Relaxed structures from a DFT study of Si2H6 adsorbed on bare AlN(10-10)

They can include metastable forms and reference structures, such as a clean host or a free molecule. Learned potentials proposed many of the starting structures, and made any amorphous part.

A slab (Al48H6N48Si2), relaxed in r2SCAN+rVV10 with the first 48 atoms held:
104
Lattice="10.556 0 0 -4.6852 8.7729 0 0 0 30" pbc="T T F"
N 8.3 0.931 5.001
N 0.482 2.393 5
N 3.22 3.856 5
N 5.958 5.318 5
N -1.861 6.78 5
N 0.877 8.242 5
Al 1.306 0.851 5.201
Al 4.044 2.313 5.201
Al 6.782 3.775 5.202
Al -1.037 5.237 5.201
Al 1.701 6.699 5.201
Al 4.439 8.161 5.201
Al 6.656 0.716 5.763
N 3.024 0.928 5.84
Al -1.162 2.178 5.763
N 5.762 2.39 5.841
Al 1.576 3.64 5.763
N -2.057 3.853 5.841
Al 4.313 5.102 5.763
N 0.681 5.315 5.84
Al -3.505 6.564 5.763
N 3.419 6.777 5.84
Al -0.767 8.026 5.763
N -4.399 8.239 5.84
N 6.92 0.221 7.64
N -0.898 1.683 7.64
N 1.84 3.146 7.64
N 4.577 4.608 7.64
N -3.241 6.07 7.64
N -0.503 7.532 7.64
Al -0.009 0.019 7.68
Al 2.728 1.482 7.68
Al 5.466 2.944 7.681
Al -2.352 4.406 7.681
Al 0.386 5.868 7.68
Al 3.123 7.33 7.68
Al 5.277 0.003 8.512
N 1.644 0.218 8.535
Al 8.015 1.465 8.512
N 4.381 1.681 8.535
Al 0.197 2.927 8.512
N 7.119 3.143 8.536
Al 2.934 4.389 8.512
N -0.699 4.605 8.535
Al 5.673 5.851 8.512
N 2.038 6.067 8.535
Al -2.146 7.314 8.512
N 4.777 7.529 8.535
Al 1.361 0.739 10.345
N 8.289 0.955 10.331
Al 4.106 2.205 10.345
N 0.475 2.415 10.318
Al 6.845 3.664 10.345
N 3.206 3.873 10.318
Al -0.982 5.126 10.32
N 5.944 5.34 10.331
Al 1.763 6.591 10.32
N -1.868 6.801 10.323
Al 4.496 8.047 10.344
N 0.863 8.261 10.324
Al 6.629 0.758 11.187
N 3.002 0.969 11.208
Al -1.153 2.206 11.206
N 5.754 2.427 11.218
Al 1.578 3.636 11.225
N -2.047 3.885 11.226
Al 4.284 5.11 11.206
N 0.68 5.317 11.181
Al -3.525 6.61 11.187
N 3.387 6.787 11.225
Al -0.799 8.086 11.186
N 6.131 8.265 11.218
Al 0.401 5.838 12.912
N 6.931 0.192 13.02
N -0.88 1.691 13.026
N 1.827 3.17 13.037
Al 8.178 4.358 13.039
N 4.561 4.597 13.026
N -3.223 6.045 13.02
Al 3.178 7.325 13.038
N -0.482 7.492 12.995
Al 2.734 1.471 13.089
Al 5.473 2.917 13.098
Al -4.677 8.771 13.098
Al 5.216 0.103 13.741
Al 7.965 1.577 13.658
Al 5.607 5.955 13.658
Al -2.195 7.42 13.741
N 1.657 0.2 13.827
N 4.389 1.659 13.827
N 7.137 3.127 13.862
N -0.687 4.634 13.907
N 2.008 6.073 13.906
N 4.78 7.505 13.861
Al 0.231 2.877 13.985
Al 2.957 4.333 13.985
H -1.701 6.575 15.382
H 0.963 7.996 15.383
Si -0.699 5.374 15.471
Si 1.404 6.496 15.471
H 0.315 2.664 15.566
H 3.086 4.15 15.567
H -1.24 4.63 16.625
H 2.326 6.526 16.624

A slab (Al48H6N48Si2), relaxed in r2SCAN+rVV10 with the first 48 atoms held:
104
Lattice="10.556 0 0 -4.6852 8.7729 0 0 0 30" pbc="T T F"
N 8.3 0.931 5.001
N 0.482 2.393 5
N 3.22 3.856 5
N 5.958 5.318 5
N -1.861 6.78 5
N 0.877 8.242 5
Al 1.306 0.851 5.201
Al 4.044 2.313 5.201
Al 6.782 3.775 5.202
Al -1.037 5.237 5.201
Al 1.701 6.699 5.201
Al 4.439 8.161 5.201
Al 6.656 0.716 5.763
N 3.024 0.928 5.84
Al -1.162 2.178 5.763
N 5.762 2.39 5.841
Al 1.576 3.64 5.763
N -2.057 3.853 5.841
Al 4.313 5.102 5.763
N 0.681 5.315 5.84
Al -3.505 6.564 5.763
N 3.419 6.777 5.84
Al -0.767 8.026 5.763
N -4.399 8.239 5.84
N 6.92 0.221 7.64
N -0.898 1.683 7.64
N 1.84 3.146 7.64
N 4.577 4.608 7.64
N -3.241 6.07 7.64
N -0.503 7.532 7.64
Al -0.009 0.019 7.68
Al 2.728 1.482 7.68
Al 5.466 2.944 7.681
Al -2.352 4.406 7.681
Al 0.386 5.868 7.68
Al 3.123 7.33 7.68
Al 5.277 0.003 8.512
N 1.644 0.218 8.535
Al 8.015 1.465 8.512
N 4.381 1.681 8.535
Al 0.197 2.927 8.512
N 7.119 3.143 8.536
Al 2.934 4.389 8.512
N -0.699 4.605 8.535
Al 5.673 5.851 8.512
N 2.038 6.067 8.535
Al -2.146 7.314 8.512
N 4.777 7.529 8.535
Al 1.369 0.733 10.343
N 8.288 0.952 10.325
Al 4.109 2.2 10.344
N 0.473 2.41 10.317
Al 6.846 3.662 10.344
N 3.208 3.879 10.326
Al -0.979 5.131 10.335
N 5.957 5.34 10.325
Al 1.756 6.581 10.348
N -1.87 6.799 10.315
Al 4.496 8.043 10.345
N 0.861 8.256 10.322
Al 6.633 0.745 11.176
N 3.012 0.963 11.204
Al -1.168 2.202 11.182
N 5.756 2.417 11.219
Al 1.555 3.659 11.185
N -2.049 3.878 11.226
Al 4.303 5.139 11.175
N 0.653 5.323 11.238
Al -3.511 6.615 11.198
N 3.398 6.796 11.222
Al -0.803 8.062 11.194
N 6.136 8.266 11.204
N 6.927 0.191 13.02
N -0.886 1.671 13.009
N 1.842 3.131 13.015
Al 8.168 4.375 13.035
N 4.601 4.587 13.018
N -3.218 6.054 13.008
N -0.495 7.512 12.995
Al 2.745 1.429 13.076
Al 5.489 2.908 13.098
Al 0.42 5.881 13.059
Al 3.139 7.292 13.102
Al -4.659 8.749 13.076
Al 5.199 0.115 13.648
Al 2.885 4.496 13.645
Al 5.627 5.979 13.65
Al 7.96 1.562 13.654
N 1.654 0.2 13.819
Al 0.201 2.915 13.796
N 4.785 7.514 13.85
N 4.388 1.667 13.85
N 7.148 3.116 13.857
N 2.042 6.03 13.869
Al -2.175 7.392 13.894
N -0.7 4.581 13.957
H -1.718 6.662 15.299
H 0.671 2.05 15.365
Si -0.999 4.852 15.681
H -2.374 4.77 16.22
H -0.031 5.69 16.422
H 9.303 1.554 16.529
Si -0.254 2.662 16.463
H 0.68 2.549 17.611

A slab (Al48H6N48Si2), relaxed in r2SCAN+rVV10 with the first 48 atoms held:
104
Lattice="10.556 0 0 -4.6852 8.7729 0 0 0 30" pbc="T T F"
N 8.3 0.931 5.001
N 0.482 2.393 5
N 3.22 3.856 5
N 5.958 5.318 5
N -1.861 6.78 5
N 0.877 8.242 5
Al 1.306 0.851 5.201
Al 4.044 2.313 5.201
Al 6.782 3.775 5.202
Al -1.037 5.237 5.201
Al 1.701 6.699 5.201
Al 4.439 8.161 5.201
Al 6.656 0.716 5.763
N 3.024 0.928 5.84
Al -1.162 2.178 5.763
N 5.762 2.39 5.841
Al 1.576 3.64 5.763
N -2.057 3.853 5.841
Al 4.313 5.102 5.763
N 0.681 5.315 5.84
Al -3.505 6.564 5.763
N 3.419 6.777 5.84
Al -0.767 8.026 5.763
N -4.399 8.239 5.84
N 6.92 0.221 7.64
N -0.898 1.683 7.64
N 1.84 3.146 7.64
N 4.577 4.608 7.64
N -3.241 6.07 7.64
N -0.503 7.532 7.64
Al -0.009 0.019 7.68
Al 2.728 1.482 7.68
Al 5.466 2.944 7.681
Al -2.352 4.406 7.681
Al 0.386 5.868 7.68
Al 3.123 7.33 7.68
Al 5.277 0.003 8.512
N 1.644 0.218 8.535
Al 8.015 1.465 8.512
N 4.381 1.681 8.535
Al 0.197 2.927 8.512
N 7.119 3.143 8.536
Al 2.934 4.389 8.512
N -0.699 4.605 8.535
Al 5.673 5.851 8.512
N 2.038 6.067 8.535
Al -2.146 7.314 8.512
N 4.777 7.529 8.535
Al 1.362 0.743 10.334
N 8.298 0.952 10.322
Al 4.101 2.196 10.344
N 0.472 2.411 10.315
Al 6.839 3.658 10.345
N 3.201 3.868 10.325
Al -0.974 5.12 10.343
N 5.945 5.34 10.327
Al 1.767 6.586 10.345
N -1.87 6.797 10.317
Al 4.506 8.049 10.347
N 0.866 8.264 10.325
Al 6.644 0.75 11.176
N 2.999 0.936 11.226
Al -1.172 2.227 11.194
N 5.742 2.41 11.219
Al 1.537 3.674 11.197
N 8.478 3.881 11.204
Al 4.288 5.131 11.175
N 0.67 5.347 11.205
Al -3.51 6.591 11.185
N 3.414 6.804 11.221
Al -0.785 8.044 11.183
N -4.39 8.266 11.237
N 6.941 0.198 13.02
Al 2.773 1.494 13.035
N -0.886 1.665 12.995
N 1.84 3.118 13.006
N 4.581 4.576 13.018
N -3.229 6.059 13.016
N -0.5 7.514 13.011
Al 5.483 2.905 13.098
Al -2.318 4.362 13.076
Al 0.402 5.814 13.077
Al 3.146 7.295 13.101
Al 5.83 8.77 13.057
Al 7.965 1.592 13.648
Al 2.854 4.497 13.65
Al 5.612 5.951 13.645
Al 5.227 0.102 13.653
N -0.689 4.584 13.819
N 2.046 6.051 13.85
Al -2.139 7.303 13.799
N 4.387 1.641 13.857
Al 0.15 2.994 13.893
N 7.126 3.129 13.85
N 4.805 7.505 13.868
N 1.661 0.206 13.954
H 0.509 2.21 15.298
H -1.675 6.417 15.36
Si 1.588 0.598 15.679
H 2.435 1.677 16.235
H 0.344 0.269 16.409
Si -1.72 7.512 16.472
H -0.251 7.734 16.603
H -2.195 6.661 17.592

A slab (Al48H6N48Si2), relaxed in r2SCAN+rVV10 with the first 48 atoms held:
104
Lattice="10.556 0 0 -4.6852 8.7729 0 0 0 30" pbc="T T F"
N 8.3 0.931 5.001
N 0.482 2.393 5
N 3.22 3.856 5
N 5.958 5.318 5
N -1.861 6.78 5
N 0.877 8.242 5
Al 1.306 0.851 5.201
Al 4.044 2.313 5.201
Al 6.782 3.775 5.202
Al -1.037 5.237 5.201
Al 1.701 6.699 5.201
Al 4.439 8.161 5.201
Al 6.656 0.716 5.763
N 3.024 0.928 5.84
Al -1.162 2.178 5.763
N 5.762 2.39 5.841
Al 1.576 3.64 5.763
N -2.057 3.853 5.841
Al 4.313 5.102 5.763
N 0.681 5.315 5.84
Al -3.505 6.564 5.763
N 3.419 6.777 5.84
Al -0.767 8.026 5.763
N -4.399 8.239 5.84
N 6.92 0.221 7.64
N -0.898 1.683 7.64
N 1.84 3.146 7.64
N 4.577 4.608 7.64
N -3.241 6.07 7.64
N -0.503 7.532 7.64
Al -0.009 0.019 7.68
Al 2.728 1.482 7.68
Al 5.466 2.944 7.681
Al -2.352 4.406 7.681
Al 0.386 5.868 7.68
Al 3.123 7.33 7.68
Al 5.277 0.003 8.512
N 1.644 0.218 8.535
Al 8.015 1.465 8.512
N 4.381 1.681 8.535
Al 0.197 2.927 8.512
N 7.119 3.143 8.536
Al 2.934 4.389 8.512
N -0.699 4.605 8.535
Al 5.673 5.851 8.512
N 2.038 6.067 8.535
Al -2.146 7.314 8.512
N 4.777 7.529 8.535
Al 1.362 0.743 10.334
N 8.298 0.952 10.322
Al 4.101 2.197 10.344
N 0.472 2.412 10.315
Al 6.839 3.658 10.345
N 3.201 3.868 10.325
Al -0.974 5.12 10.343
N 5.945 5.34 10.327
Al 1.767 6.586 10.345
N -1.87 6.797 10.317
Al 4.506 8.05 10.348
N 0.867 8.264 10.325
Al 6.645 0.751 11.176
N 2.999 0.936 11.225
Al -1.172 2.227 11.193
N 5.742 2.41 11.219
Al 1.537 3.673 11.198
N 8.478 3.881 11.204
Al 4.288 5.131 11.175
N 0.67 5.347 11.204
Al -3.51 6.592 11.184
N 3.414 6.805 11.221
Al -0.784 8.045 11.182
N -4.39 8.267 11.238
N 6.942 0.198 13.02
Al 2.774 1.494 13.034
N -0.886 1.666 12.995
N 1.839 3.117 13.008
N 4.581 4.576 13.018
N -3.23 6.059 13.015
N -0.499 7.515 13.008
Al 5.483 2.905 13.097
Al -2.318 4.362 13.076
Al 0.402 5.814 13.076
Al 3.147 7.295 13.101
Al 5.831 8.771 13.06
Al 7.965 1.592 13.648
Al 2.854 4.497 13.65
Al 5.611 5.952 13.645
Al 5.228 0.102 13.654
N 7.126 3.129 13.85
N -0.69 4.586 13.819
N 2.046 6.051 13.85
Al -2.138 7.302 13.795
N 4.388 1.641 13.856
Al 0.148 2.995 13.894
N 4.805 7.506 13.869
N 1.664 0.205 13.957
H 0.499 2.209 15.298
H -1.678 6.434 15.365
Si 1.609 0.604 15.681
H 2.439 1.704 16.218
H 0.375 0.265 16.424
Si -1.665 7.544 16.463
H -0.189 7.761 16.519
H -2.081 6.707 17.615
